Relaxed structures from a DFT study of these cases:
- an N vacancy with added F near the interface of pseudomorphic Al0.25Ga0.75N on GaN(0001)
- an N vacancy near the interface of pseudomorphic Al0.25Ga0.75N on GaN(0001)

They can include metastable forms and reference structures, such as a clean host or a free molecule. Learned potentials proposed many of the starting structures, and made any amorphous part.

A periodic cell (Al20FGa140N160, charge +1), relaxed in r2SCAN:
321
Lattice="12.7344 0 0 0 11.0283 0 0 0 25.7721" pbc="T T T"
N 0.002 7.353 0.647
N 0.001 1.818 0.685
N 3.184 1.838 0.664
N 6.369 1.842 0.711
N 9.553 1.837 0.665
N 1.593 4.593 0.692
N 4.778 4.595 0.708
N 7.959 4.593 0.709
N 11.144 4.592 0.692
N 3.202 7.364 0.684
N 6.37 7.354 0.662
N 9.536 7.362 0.686
N 1.596 10.104 0.706
N 4.778 10.113 0.709
N 7.96 10.111 0.709
N 11.141 10.102 0.707
Ga 1.6 0.918 1.331
Ga 4.772 0.925 1.335
Ga 7.967 0.924 1.335
Ga 11.14 0.916 1.332
Ga 0.004 3.658 1.319
Ga 3.182 3.673 1.335
Ga 6.37 3.678 1.347
Ga 9.559 3.671 1.336
Ga 1.605 6.444 1.307
Ga 4.784 6.437 1.33
Ga 7.956 6.435 1.331
Ga 11.14 6.442 1.308
Ga 0.004 9.177 1.335
Ga 3.19 9.191 1.342
Ga 6.37 9.185 1.332
Ga 9.552 9.189 1.342
N 0 3.595 3.231
N 1.658 6.474 3.224
N 11.075 6.475 3.225
N 1.602 0.909 3.289
N 4.775 0.925 3.293
N 7.955 0.923 3.293
N 11.127 0.905 3.29
N 3.187 3.673 3.288
N 6.365 3.678 3.3
N 9.545 3.67 3.291
N 4.789 6.434 3.288
N 7.942 6.432 3.289
N 0 9.194 3.29
N 3.194 9.205 3.296
N 6.365 9.19 3.292
N 9.538 9.2 3.297
Ga 3.179 1.844 3.938
Ga 6.362 1.842 3.935
Ga 9.545 1.84 3.939
Ga 12.727 1.815 3.919
Ga 1.569 4.605 3.936
Ga 4.766 4.596 3.934
Ga 7.958 4.594 3.936
Ga 11.151 4.603 3.944
Ga 12.729 7.336 3.945
Ga 3.194 7.362 3.918
Ga 6.362 7.354 3.937
Ga 9.528 7.358 3.922
Ga 1.588 10.104 3.937
Ga 4.776 10.118 3.933
Ga 7.95 10.115 3.934
Ga 11.138 10.101 3.937
F 12.728 5.516 4.709
N 3.201 1.83 5.892
N 6.365 1.833 5.891
N 9.528 1.824 5.893
N 12.731 1.842 5.881
N 4.789 4.594 5.889
N 7.941 4.592 5.891
N 6.366 7.348 5.89
N 3.183 7.354 5.88
N 9.548 7.351 5.881
N 1.6 10.135 5.892
N 4.779 10.102 5.888
N 7.954 10.099 5.888
N 11.133 10.131 5.892
N 1.68 4.545 5.953
N 11.044 4.542 5.958
N 12.731 7.465 5.958
Ga 1.599 0.939 6.531
Ga 4.783 0.906 6.534
Ga 7.953 0.903 6.535
Ga 11.138 0.936 6.532
Ga 0.002 3.692 6.525
Ga 6.367 3.672 6.536
Ga 1.583 6.429 6.524
Ga 4.772 6.43 6.529
Ga 7.965 6.427 6.531
Ga 11.157 6.427 6.525
Ga 3.181 9.19 6.529
Ga 6.369 9.181 6.531
Ga 9.558 9.187 6.53
Ga 9.504 3.649 6.57
Ga 3.231 3.654 6.567
Ga 0.004 9.25 6.567
N 1.592 0.928 8.485
N 4.775 0.914 8.485
N 7.952 0.913 8.486
N 11.136 0.927 8.485
N 3.2 3.668 8.513
N 6.363 3.674 8.49
N 9.526 3.665 8.517
N 12.731 3.678 8.489
N 1.59 6.436 8.485
N 4.772 6.432 8.482
N 7.956 6.431 8.483
N 11.139 6.435 8.486
N 3.18 9.193 8.484
N 6.364 9.187 8.482
N 9.549 9.191 8.485
N 12.732 9.218 8.514
Ga 3.184 1.833 9.137
Ga 6.362 1.835 9.131
Ga 9.539 1.832 9.139
Ga 12.729 1.842 9.128
Ga 1.592 4.596 9.12
Ga 4.776 4.599 9.14
Ga 7.947 4.598 9.141
Ga 11.131 4.595 9.12
Ga 3.177 7.352 9.125
Ga 6.363 7.351 9.124
Ga 9.548 7.351 9.126
Ga 12.729 7.361 9.116
Ga 1.592 10.121 9.137
Ga 4.773 10.106 9.127
Ga 7.952 10.105 9.128
Ga 11.133 10.12 9.137
N 3.183 1.836 11.082
N 6.365 1.836 11.081
N 9.546 1.835 11.083
N 12.732 1.835 11.079
N 1.593 4.597 11.075
N 4.774 4.6 11.087
N 7.955 4.599 11.088
N 11.136 4.597 11.076
N 3.183 7.352 11.077
N 6.365 7.353 11.071
N 9.547 7.351 11.077
N 12.732 7.355 11.069
N 1.591 10.115 11.085
N 4.777 10.11 11.077
N 7.953 10.11 11.078
N 11.139 10.114 11.085
Ga 1.591 0.923 11.728
Ga 4.774 0.918 11.726
Ga 7.957 0.918 11.726
Ga 11.14 0.922 11.728
Ga 3.182 3.676 11.722
Ga 6.365 3.675 11.718
Ga 9.549 3.675 11.722
Ga 12.733 3.679 11.707
Ga 1.588 6.435 11.717
Ga 4.776 6.437 11.725
Ga 7.956 6.437 11.725
Ga 11.144 6.435 11.717
Ga -0.001 9.19 11.719
Ga 3.184 9.191 11.713
Ga 6.366 9.188 11.722
Ga 9.548 9.19 11.713
N 1.62 0.939 13.68
N 4.743 0.936 13.678
N 7.987 0.936 13.679
N 11.11 0.938 13.68
N 3.182 3.641 13.676
N 9.548 3.641 13.677
N 6.365 3.675 13.658
N 12.732 3.677 13.65
N 1.559 6.452 13.673
N 4.805 6.453 13.678
N 7.926 6.452 13.678
N 11.171 6.452 13.673
N 3.182 9.191 13.654
N 6.365 9.155 13.676
N 9.548 9.191 13.654
N 12.732 9.156 13.675
Al 3.182 1.839 14.283
Ga 6.365 1.838 14.299
Al 9.548 1.839 14.283
Ga 12.732 1.841 14.297
Ga 1.589 4.596 14.293
Ga 4.773 4.596 14.296
Ga 7.957 4.596 14.296
Ga 11.141 4.596 14.293
Ga 3.18 7.353 14.295
Al 6.365 7.353 14.284
Ga 9.549 7.353 14.295
Al 12.732 7.353 14.279
Ga 1.589 10.11 14.295
Ga 4.773 10.109 14.297
Ga 7.957 10.109 14.297
Ga 11.14 10.109 14.295
N 3.183 1.839 16.173
N 9.549 1.838 16.173
N 6.366 1.874 16.25
N 12.733 1.875 16.248
N 1.559 4.578 16.246
N 4.805 4.578 16.248
N 7.927 4.578 16.248
N 11.172 4.578 16.246
N -0.001 7.352 16.171
N 3.182 7.388 16.247
N 6.366 7.353 16.174
N 9.55 7.388 16.247
N 1.621 10.092 16.247
N 4.743 10.092 16.248
N 7.988 10.092 16.248
N 11.11 10.092 16.247
Al 6.366 3.676 16.848
Al 12.733 3.677 16.847
Al 3.182 9.191 16.847
Al 9.549 9.19 16.847
Ga 1.597 0.923 16.851
Ga 4.768 0.923 16.853
Ga 7.964 0.923 16.853
Ga 11.135 0.923 16.851
Ga 3.182 3.67 16.851
Ga 9.55 3.67 16.851
Ga 1.584 6.437 16.851
Ga 4.78 6.437 16.852
Ga 7.952 6.437 16.852
Ga 11.148 6.437 16.851
Ga 6.366 9.184 16.853
Ga 12.733 9.183 16.85
N -0.001 3.676 18.737
N 6.366 3.676 18.738
N 3.183 9.191 18.737
N 9.549 9.19 18.737
N 1.624 0.938 18.806
N 4.742 0.938 18.807
N 7.99 0.938 18.807
N 11.108 0.938 18.806
N 3.183 3.638 18.806
N 9.549 3.638 18.806
N 1.558 6.452 18.805
N 4.808 6.452 18.806
N 7.925 6.452 18.806
N 11.174 6.452 18.805
N -0.001 9.152 18.805
N 6.366 9.152 18.807
Ga -0.001 1.844 19.407
Al 3.183 1.838 19.407
Ga 6.366 1.845 19.41
Al 9.549 1.838 19.407
Ga 1.585 4.592 19.407
Ga 4.78 4.591 19.408
Ga 7.952 4.591 19.408
Ga 11.147 4.592 19.407
Al -0.001 7.352 19.406
Ga 3.183 7.359 19.407
Al 6.366 7.353 19.407
Ga 9.55 7.359 19.408
Ga 1.596 10.106 19.406
Ga 4.769 10.107 19.409
Ga 7.963 10.106 19.409
Ga 11.136 10.106 19.406
N 3.185 1.838 21.296
N 9.549 1.837 21.296
N 0 7.352 21.294
N 6.367 7.353 21.296
N 0 1.874 21.365
N 6.367 1.876 21.368
N 1.559 4.575 21.365
N 4.809 4.575 21.366
N 7.925 4.575 21.366
N 11.174 4.575 21.365
N 3.185 7.391 21.365
N 9.549 7.39 21.366
N 1.625 10.09 21.363
N 4.744 10.091 21.367
N 7.991 10.091 21.367
N 11.109 10.089 21.363
Ga 1.599 0.921 21.963
Ga 4.769 0.923 21.968
Ga 7.965 0.923 21.968
Ga 11.134 0.921 21.963
Al 0 3.675 21.963
Ga 3.185 3.668 21.964
Al 6.367 3.676 21.969
Ga 9.55 3.667 21.964
Ga 1.586 6.437 21.962
Ga 4.783 6.436 21.963
Ga 7.951 6.435 21.963
Ga 11.149 6.436 21.962
Ga 0 9.184 21.962
Al 3.184 9.192 21.964
Ga 6.367 9.183 21.967
Al 9.55 9.191 21.965
N 1.629 0.937 23.92
N 4.741 0.94 23.927
N 7.992 0.94 23.928
N 11.103 0.936 23.921
N 3.185 3.635 23.922
N 9.547 3.634 23.922
N -0.001 3.673 23.856
N 6.367 3.676 23.864
N 1.559 6.454 23.919
N 4.813 6.451 23.92
N 7.92 6.451 23.921
N 11.175 6.454 23.919
N -0.001 9.152 23.92
N 3.185 9.195 23.857
N 6.366 9.151 23.927
N 9.549 9.194 23.858
Al 3.183 1.838 24.533
Ga 6.366 1.843 24.526
Al 9.55 1.837 24.533
Ga 12.733 1.834 24.511
Ga 1.588 4.592 24.515
Ga 4.778 4.593 24.523
Ga 7.955 4.593 24.524
Ga 11.144 4.591 24.514
Al 0 7.353 24.523
Ga 3.188 7.36 24.51
Al 6.367 7.352 24.531
Ga 9.545 7.358 24.51
Ga 1.595 10.106 24.522
Ga 4.772 10.109 24.524
Ga 7.961 10.108 24.524
Ga 11.138 10.105 24.522

A periodic cell (Al20FGa140N160, charge +3), relaxed in r2SCAN:
321
Lattice="12.7344 0 0 0 11.0283 0 0 0 25.7721" pbc="T T T"
N 0.049 7.39 0.642
N 6.367 1.843 0.701
N 9.546 1.832 0.657
N 12.731 1.845 0.712
N 3.193 1.852 0.655
N 1.582 4.589 0.708
N 4.776 4.598 0.702
N 7.952 4.593 0.706
N 11.134 4.579 0.703
N 3.21 7.369 0.692
N 6.378 7.356 0.655
N 9.549 7.357 0.703
N 1.621 10.137 0.69
N 4.784 10.115 0.703
N 7.966 10.102 0.707
N 11.131 10.117 0.705
Ga 11.171 6.439 1.107
Ga 1.638 6.428 1.247
Ga 0.019 9.252 1.243
Ga 1.611 0.949 1.302
Ga 4.774 0.927 1.312
Ga 7.953 0.917 1.303
Ga 11.131 0.932 1.315
Ga 3.189 3.675 1.314
Ga 6.359 3.672 1.327
Ga 9.528 3.656 1.3
Ga 12.725 3.675 1.329
Ga 4.797 6.435 1.298
Ga 7.949 6.429 1.297
Ga 3.2 9.203 1.316
Ga 6.369 9.185 1.311
Ga 9.548 9.191 1.323
N 11.527 6.69 3.081
N 4.766 0.924 3.281
N 7.924 0.894 3.272
N 11.126 0.921 3.292
N 1.616 0.979 3.272
N 9.468 3.596 3.271
N 3.166 3.696 3.285
N 6.344 3.669 3.292
N 12.695 3.682 3.31
N 1.698 6.421 3.269
N 4.79 6.421 3.268
N 7.912 6.407 3.275
N 3.192 9.199 3.291
N 6.363 9.176 3.284
N 9.55 9.175 3.306
N 0.058 9.365 3.263
Ga 0.346 7.603 3.651
Ga 0.008 1.813 3.922
Ga 6.35 1.835 3.921
Ga 9.495 1.765 3.924
Ga 3.204 1.87 3.919
Ga 1.574 4.583 3.922
Ga 4.764 4.593 3.92
Ga 7.922 4.57 3.936
Ga 3.268 7.369 3.917
Ga 6.323 7.351 3.922
Ga 4.788 10.124 3.92
Ga 7.923 10.121 3.925
Ga 11.129 10.126 3.924
Ga 1.671 10.214 3.919
Ga 11.034 4.251 4.055
N 10.966 6.245 4.121
Ga 9.242 7.462 4.057
F 0.146 7.457 5.803
N 0.001 1.815 5.883
N 3.189 1.842 5.876
N 6.356 1.831 5.879
N 9.518 1.796 5.88
N 1.565 4.59 5.879
N 4.761 4.599 5.88
N 7.942 4.584 5.891
N 3.193 7.362 5.874
N 6.344 7.352 5.877
N 1.617 10.126 5.875
N 4.773 10.107 5.878
N 7.947 10.098 5.881
N 11.131 10.092 5.88
N 11.108 4.445 5.967
N 9.442 7.38 5.953
Ga 1.615 0.95 6.545
Ga 4.775 0.913 6.534
Ga 7.922 0.897 6.544
Ga 11.12 0.939 6.539
Ga 3.201 3.654 6.537
Ga 6.34 3.658 6.537
Ga 10.923 6.283 6.463
Ga 4.793 6.423 6.545
Ga 3.202 9.199 6.548
Ga 6.355 9.188 6.539
Ga 0.018 3.626 6.585
Ga 9.46 3.593 6.589
Ga 1.809 6.314 6.609
Ga 7.865 6.397 6.585
Ga 9.524 9.226 6.583
Ga 0.015 9.448 6.608
N 11.143 6.426 8.382
N 1.587 0.913 8.482
N 4.767 0.914 8.477
N 7.947 0.909 8.484
N 11.136 0.912 8.478
N 0.002 3.662 8.506
N 3.174 3.675 8.476
N 6.353 3.669 8.482
N 9.528 3.659 8.508
N 1.59 6.429 8.475
N 4.765 6.429 8.482
N 7.942 6.419 8.504
N 0 9.191 8.474
N 3.181 9.186 8.484
N 6.36 9.182 8.48
N 9.545 9.192 8.503
Ga 3.184 1.834 9.139
Ga 6.356 1.831 9.14
Ga 4.768 4.589 9.142
Ga 11.133 4.58 9.123
Ga 9.541 7.345 9.123
Ga 12.718 7.341 9.101
Ga 4.778 10.112 9.14
Ga 9.536 1.818 9.152
Ga 12.729 1.819 9.152
Ga 1.591 4.573 9.16
Ga 7.936 4.58 9.16
Ga 3.195 7.361 9.156
Ga 6.353 7.353 9.152
Ga 1.609 10.113 9.156
Ga 7.939 10.107 9.15
Ga 11.126 10.114 9.158
N 12.725 7.346 11.035
N 3.178 1.835 11.073
N 6.362 1.831 11.079
N 9.547 1.829 11.082
N 12.728 1.828 11.084
N 1.59 4.595 11.084
N 4.766 4.592 11.079
N 7.952 4.59 11.089
N 11.134 4.598 11.06
N 3.178 7.346 11.082
N 6.36 7.349 11.081
N 9.552 7.34 11.059
N 1.585 10.106 11.082
N 4.773 10.107 11.078
N 7.951 10.105 11.084
N 11.143 10.105 11.082
Ga 1.59 0.918 11.738
Ga 4.769 0.917 11.734
Ga 7.953 0.915 11.738
Ga 11.136 0.915 11.742
Ga 3.181 3.67 11.738
Ga 6.358 3.669 11.727
Ga 9.546 3.67 11.73
Ga 12.725 3.673 11.719
Ga 1.581 6.433 11.728
Ga 4.772 6.427 11.739
Ga 7.954 6.429 11.731
Ga 11.14 6.43 11.726
Ga 3.183 9.189 11.727
Ga 6.36 9.186 11.739
Ga 9.544 9.182 11.719
Ga 12.731 9.179 11.728
N 1.619 0.934 13.68
N 4.74 0.934 13.678
N 7.987 0.934 13.681
N 11.109 0.932 13.683
N 3.179 3.638 13.68
N 9.55 3.638 13.675
N 6.362 3.673 13.659
N 12.729 3.674 13.651
N 4.802 6.448 13.681
N 7.927 6.45 13.675
N 11.172 6.449 13.669
N 1.554 6.45 13.671
N 12.732 9.148 13.671
N 3.18 9.188 13.657
N 6.363 9.152 13.681
N 9.548 9.185 13.651
Al 3.181 1.835 14.291
Ga 6.364 1.835 14.306
Al 9.548 1.836 14.291
Ga 12.731 1.837 14.305
Ga 1.586 4.593 14.301
Ga 4.772 4.592 14.307
Ga 7.956 4.593 14.302
Ga 11.14 4.593 14.303
Al 6.365 7.35 14.29
Ga 9.549 7.349 14.303
Al 12.731 7.349 14.29
Ga 3.179 7.35 14.304
Ga 1.588 10.105 14.304
Ga 4.772 10.108 14.306
Ga 7.957 10.106 14.304
Ga 11.139 10.103 14.303
N 3.182 1.837 16.177
N 9.55 1.838 16.177
N 1.558 4.577 16.249
N 7.928 4.576 16.25
N 11.172 4.578 16.25
N 6.367 7.35 16.176
N 12.732 7.351 16.176
N 11.111 10.089 16.25
N 6.366 1.872 16.252
N 12.733 1.874 16.251
N 4.804 4.576 16.253
N 3.181 7.386 16.251
N 9.551 7.386 16.25
N 1.62 10.09 16.25
N 4.743 10.09 16.252
N 7.99 10.09 16.251
Ga 1.597 0.922 16.855
Ga 4.768 0.922 16.857
Ga 7.964 0.922 16.856
Ga 11.135 0.922 16.855
Ga 3.182 3.668 16.855
Al 6.366 3.675 16.851
Ga 9.55 3.668 16.856
Al 12.732 3.676 16.852
Ga 1.584 6.436 16.857
Ga 4.781 6.436 16.855
Ga 7.952 6.436 16.856
Ga 11.148 6.436 16.858
Ga -0.001 9.181 16.858
Al 3.182 9.19 16.851
Ga 6.367 9.182 16.855
Al 9.55 9.188 16.852
N -0.001 3.678 18.742
N 6.368 3.677 18.741
N 3.184 9.191 18.741
N 9.552 9.19 18.743
N 1.625 0.94 18.81
N 4.743 0.939 18.81
N 7.992 0.939 18.81
N 11.11 0.938 18.809
N 3.183 3.639 18.809
N 9.552 3.639 18.812
N 1.559 6.453 18.812
N 4.809 6.453 18.81
N 7.928 6.453 18.811
N 11.177 6.453 18.814
N 0.001 9.153 18.813
N 6.368 9.153 18.809
Ga 0 1.845 19.405
Al 3.185 1.84 19.406
Ga 6.368 1.845 19.407
Al 9.551 1.838 19.407
Ga 1.587 4.592 19.406
Ga 4.782 4.593 19.405
Ga 7.953 4.592 19.406
Ga 11.148 4.593 19.41
Al 0.002 7.353 19.411
Ga 3.186 7.36 19.405
Al 6.369 7.354 19.405
Ga 9.552 7.359 19.409
Ga 1.599 10.108 19.406
Ga 4.772 10.108 19.405
Ga 7.965 10.107 19.406
Ga 11.137 10.108 19.406
N 3.187 1.842 21.298
N 9.552 1.839 21.3
N 0.004 7.356 21.308
N 6.371 7.355 21.298
N 0.001 1.879 21.368
N 6.37 1.878 21.369
N 1.561 4.578 21.369
N 4.81 4.578 21.367
N 7.927 4.577 21.369
N 11.176 4.58 21.377
N 3.189 7.393 21.368
N 9.555 7.391 21.376
N 1.629 10.096 21.369
N 4.747 10.094 21.366
N 7.994 10.092 21.368
N 11.112 10.094 21.37
Ga 1.601 0.93 21.955
Ga 4.772 0.925 21.957
Ga 7.965 0.924 21.958
Ga 11.138 0.927 21.956
Al 0.003 3.677 21.958
Ga 3.188 3.672 21.956
Al 6.368 3.677 21.96
Ga 9.548 3.669 21.955
Ga 1.595 6.437 21.953
Ga 4.787 6.438 21.954
Ga 7.953 6.437 21.954
Ga 11.153 6.439 21.961
Ga 0.004 9.193 21.952
Al 3.19 9.195 21.955
Ga 6.37 9.186 21.956
Al 9.552 9.195 21.957
N 4.743 0.943 23.923
N 7.993 0.939 23.926
N 11.11 0.945 23.926
N 1.631 0.953 23.923
N 3.187 3.642 23.924
N 9.547 3.635 23.925
N 0.003 3.676 23.862
N 6.368 3.678 23.861
N 1.573 6.454 23.924
N 4.82 6.455 23.921
N 7.927 6.453 23.925
N 11.188 6.458 23.948
N 0.008 9.169 23.924
N 3.193 9.197 23.856
N 6.371 9.153 23.924
N 9.553 9.196 23.861
Ga 0.002 1.843 24.51
Al 3.192 1.846 24.517
Ga 6.367 1.845 24.508
Al 9.548 1.835 24.518
Ga 1.593 4.59 24.5
Ga 4.782 4.596 24.506
Ga 7.952 4.592 24.506
Ga 11.144 4.578 24.485
Al 0.03 7.372 24.491
Ga 3.203 7.365 24.492
Al 6.371 7.357 24.515
Ga 9.543 7.365 24.484
Ga 1.613 10.125 24.491
Ga 4.78 10.115 24.506
Ga 7.961 10.111 24.508
Ga 11.137 10.117 24.498

A periodic cell (Al20FGa140N160, charge +4, net moment 1 μB), relaxed in r2SCAN:
321
Lattice="12.7344 0 0 0 11.0283 0 0 0 25.7721" pbc="T T T"
N 0.093 7.408 0.58
N 0.001 1.849 0.714
N 6.373 1.843 0.706
N 9.553 1.839 0.663
N 3.197 1.851 0.659
N 1.59 4.591 0.704
N 4.783 4.598 0.705
N 7.961 4.596 0.713
N 11.144 4.585 0.684
N 3.219 7.369 0.692
N 6.384 7.357 0.657
N 9.546 7.362 0.681
N 1.623 10.138 0.694
N 4.788 10.116 0.705
N 7.971 10.105 0.711
N 11.138 10.114 0.706
Ga 11.201 6.468 0.961
Ga 1.644 6.43 1.246
Ga 0.024 9.242 1.246
Ga 1.613 0.949 1.31
Ga 4.779 0.928 1.32
Ga 7.961 0.92 1.315
Ga 11.136 0.931 1.321
Ga 3.196 3.675 1.318
Ga 6.367 3.674 1.336
Ga 9.543 3.667 1.317
Ga 12.731 3.683 1.33
Ga 4.804 6.436 1.308
Ga 7.956 6.432 1.315
Ga 3.204 9.203 1.321
Ga 6.374 9.187 1.32
Ga 9.553 9.187 1.331
N 11.55 6.675 2.901
N 4.768 0.922 3.285
N 7.93 0.895 3.28
N 11.132 0.91 3.296
N 1.611 0.96 3.279
N 9.489 3.598 3.29
N 3.174 3.685 3.287
N 6.35 3.667 3.297
N 12.713 3.675 3.309
N 1.701 6.413 3.269
N 4.781 6.419 3.275
N 7.879 6.415 3.288
N 3.19 9.196 3.293
N 6.359 9.18 3.289
N 9.542 9.174 3.31
N 0.046 9.31 3.271
N 10.719 6.182 3.714
Ga 0.316 7.542 3.672
Ga 0.007 1.81 3.924
Ga 6.354 1.834 3.925
Ga 9.505 1.771 3.927
Ga 3.201 1.858 3.921
Ga 1.587 4.575 3.92
Ga 4.769 4.59 3.922
Ga 7.927 4.575 3.935
Ga 3.261 7.367 3.917
Ga 6.315 7.354 3.926
Ga 4.785 10.123 3.924
Ga 7.926 10.117 3.929
Ga 11.124 10.111 3.923
Ga 1.657 10.188 3.916
Ga 11.075 4.292 4.053
Ga 9.267 7.445 4.054
F 12.712 7.342 5.763
N 3.184 1.833 5.879
N 6.357 1.832 5.884
N 9.525 1.811 5.886
N 12.728 1.825 5.888
N 1.57 4.58 5.881
N 4.762 4.597 5.884
N 7.947 4.591 5.897
N 3.177 7.36 5.877
N 6.344 7.356 5.886
N 1.6 10.11 5.877
N 4.766 10.105 5.883
N 7.947 10.099 5.888
N 11.122 10.096 5.883
N 11.123 4.514 5.963
N 9.48 7.375 5.963
Ga 1.607 0.947 6.542
Ga 4.775 0.911 6.535
Ga 7.927 0.903 6.543
Ga 11.117 0.942 6.541
Ga 3.203 3.646 6.536
Ga 6.347 3.661 6.536
Ga 4.791 6.422 6.545
Ga 6.352 9.192 6.542
Ga 0.011 3.638 6.587
Ga 9.476 3.611 6.583
Ga 1.809 6.296 6.614
Ga 10.882 6.279 6.599
Ga 7.873 6.408 6.584
Ga 3.195 9.197 6.55
Ga 9.52 9.219 6.589
Ga 12.73 9.451 6.615
N 1.583 0.91 8.482
N 4.765 0.914 8.481
N 7.946 0.912 8.487
N 11.134 0.911 8.484
N 3.171 3.673 8.479
N 6.353 3.671 8.485
N 9.53 3.663 8.509
N 12.731 3.663 8.512
N 1.58 6.427 8.479
N 4.759 6.428 8.485
N 7.939 6.422 8.51
N 11.127 6.423 8.468
N 3.176 9.185 8.488
N 6.357 9.184 8.486
N 9.54 9.193 8.515
N 12.726 9.184 8.479
Ga 3.181 1.832 9.136
Ga 6.354 1.833 9.136
Ga 9.533 1.82 9.15
Ga 4.766 4.588 9.139
Ga 12.72 7.344 9.121
Ga 6.348 7.354 9.15
Ga 4.774 10.112 9.138
Ga 12.727 1.818 9.151
Ga 1.588 4.569 9.162
Ga 7.936 4.582 9.158
Ga 11.13 4.565 9.155
Ga 3.19 7.36 9.155
Ga 9.52 7.356 9.156
Ga 1.605 10.112 9.154
Ga 7.934 10.111 9.151
Ga 11.118 10.115 9.163
N 3.175 1.835 11.074
N 6.36 1.831 11.081
N 9.546 1.83 11.084
N 12.728 1.828 11.087
N 1.588 4.594 11.088
N 4.765 4.593 11.08
N 7.952 4.591 11.093
N 11.133 4.593 11.085
N 3.174 7.346 11.084
N 6.357 7.349 11.084
N 9.545 7.344 11.086
N 12.725 7.347 11.052
N 1.582 10.105 11.083
N 4.77 10.107 11.08
N 7.948 10.106 11.089
N 11.141 10.105 11.09
Ga 1.589 0.918 11.735
Ga 4.768 0.917 11.729
Ga 7.951 0.917 11.736
Ga 11.135 0.917 11.741
Ga 3.181 3.669 11.734
Ga 6.357 3.669 11.723
Ga 9.541 3.667 11.736
Ga 12.728 3.67 11.725
Ga 1.582 6.432 11.732
Ga 4.77 6.427 11.735
Ga 7.947 6.428 11.736
Ga 11.138 6.43 11.733
Ga 3.181 9.188 11.724
Ga 6.358 9.186 11.736
Ga 9.541 9.187 11.726
Ga 12.73 9.181 11.732
N 1.618 0.934 13.681
N 4.74 0.935 13.678
N 7.984 0.935 13.683
N 11.108 0.934 13.685
N 3.178 3.639 13.68
N 9.547 3.639 13.682
N 6.362 3.674 13.659
N 12.73 3.674 13.658
N 4.8 6.449 13.681
N 7.924 6.449 13.682
N 11.17 6.45 13.678
N 1.554 6.45 13.677
N 12.73 9.15 13.677
N 3.179 9.188 13.657
N 6.362 9.153 13.683
N 9.547 9.188 13.659
Al 3.179 1.836 14.288
Ga 6.361 1.836 14.302
Al 9.545 1.836 14.291
Ga 12.73 1.836 14.304
Ga 1.587 4.594 14.301
Ga 4.77 4.593 14.303
Ga 7.953 4.593 14.302
Ga 11.138 4.593 14.303
Ga 3.178 7.35 14.302
Al 6.362 7.351 14.289
Ga 9.546 7.35 14.303
Al 12.729 7.35 14.291
Ga 1.587 10.107 14.302
Ga 4.771 10.109 14.301
Ga 7.953 10.108 14.303
Ga 11.138 10.106 14.303
N 3.184 1.838 16.176
N 9.551 1.838 16.178
N 0 7.352 16.179
N 3.183 7.387 16.25
N 6.368 7.352 16.177
N 1.622 10.091 16.25
N 4.745 10.092 16.25
N 0.001 1.874 16.251
N 6.367 1.873 16.25
N 1.562 4.578 16.25
N 4.806 4.577 16.25
N 7.929 4.577 16.251
N 11.173 4.579 16.252
N 9.552 7.386 16.252
N 7.99 10.091 16.251
N 11.114 10.091 16.252
Al 3.186 9.19 16.849
Ga 1.601 0.923 16.854
Ga 4.772 0.923 16.856
Ga 7.966 0.922 16.856
Ga 11.138 0.923 16.855
Al 0.002 3.676 16.852
Ga 3.187 3.668 16.854
Al 6.369 3.675 16.851
Ga 9.553 3.669 16.857
Ga 1.588 6.437 16.857
Ga 4.784 6.436 16.854
Ga 7.955 6.437 16.856
Ga 11.151 6.436 16.859
Ga 0.003 9.183 16.858
Ga 6.37 9.183 16.855
Al 9.553 9.19 16.852
N 0 3.679 18.741
N 6.369 3.678 18.739
N 3.187 9.193 18.738
N 9.552 9.191 18.742
N 1.627 0.942 18.806
N 4.745 0.94 18.808
N 7.993 0.941 18.808
N 11.111 0.941 18.807
N 3.186 3.64 18.806
N 9.553 3.641 18.81
N 1.562 6.454 18.81
N 4.811 6.454 18.806
N 7.93 6.454 18.81
N 11.178 6.455 18.813
N 0.002 9.155 18.811
N 6.369 9.155 18.806
Ga -0.001 1.846 19.408
Al 3.185 1.841 19.409
Ga 6.367 1.847 19.412
Al 9.55 1.84 19.409
Ga 1.588 4.593 19.406
Ga 4.781 4.594 19.41
Ga 7.952 4.594 19.409
Ga 11.148 4.594 19.413
Al 0.001 7.355 19.412
Ga 3.187 7.362 19.406
Al 6.368 7.356 19.407
Ga 9.551 7.361 19.413
Ga 1.601 10.111 19.407
Ga 4.772 10.11 19.41
Ga 7.963 10.11 19.409
Ga 11.136 10.111 19.407
N 3.192 1.843 21.297
N 9.555 1.84 21.298
N 0.009 7.358 21.306
N 6.374 7.357 21.295
N 0.005 1.878 21.364
N 6.373 1.879 21.368
N 1.567 4.576 21.362
N 4.814 4.58 21.366
N 7.929 4.578 21.364
N 11.179 4.581 21.375
N 3.196 7.396 21.361
N 9.558 7.393 21.374
N 1.635 10.1 21.362
N 4.752 10.096 21.365
N 7.995 10.096 21.365
N 11.114 10.099 21.362
Ga 1.607 6.435 21.946
Ga 0.01 9.201 21.947
Ga 1.607 0.931 21.962
Ga 4.778 0.926 21.965
Ga 7.97 0.925 21.967
Ga 11.143 0.929 21.964
Al 0.011 3.676 21.958
Ga 3.195 3.672 21.963
Al 6.373 3.678 21.967
Ga 9.551 3.669 21.958
Ga 4.793 6.439 21.961
Ga 7.955 6.437 21.956
Ga 11.157 6.441 21.964
Al 3.195 9.197 21.96
Ga 6.375 9.187 21.964
Al 9.556 9.2 21.957
N 4.749 0.944 23.924
N 7.997 0.942 23.928
N 11.114 0.948 23.927
N 1.636 0.955 23.923
N 3.194 3.642 23.923
N 9.548 3.635 23.92
N 0.013 3.674 23.855
N 6.374 3.68 23.863
N 1.59 6.45 23.904
N 4.825 6.456 23.92
N 7.926 6.452 23.917
N 11.193 6.463 23.949
N 0.013 9.183 23.905
N 3.197 9.199 23.855
N 6.376 9.155 23.925
N 9.555 9.205 23.854
Ga 0.007 1.843 24.518
Al 3.196 1.847 24.525
Ga 6.371 1.847 24.518
Al 9.551 1.838 24.528
Ga 1.599 4.592 24.502
Ga 4.787 4.598 24.515
Ga 7.957 4.595 24.518
Ga 11.149 4.567 24.475
Al 0.054 7.385 24.453
Ga 3.209 7.366 24.498
Al 6.375 7.358 24.524
Ga 9.531 7.375 24.474
Ga 1.617 10.127 24.499
Ga 4.784 10.116 24.515
Ga 7.964 10.114 24.519
Ga 11.141 10.118 24.503
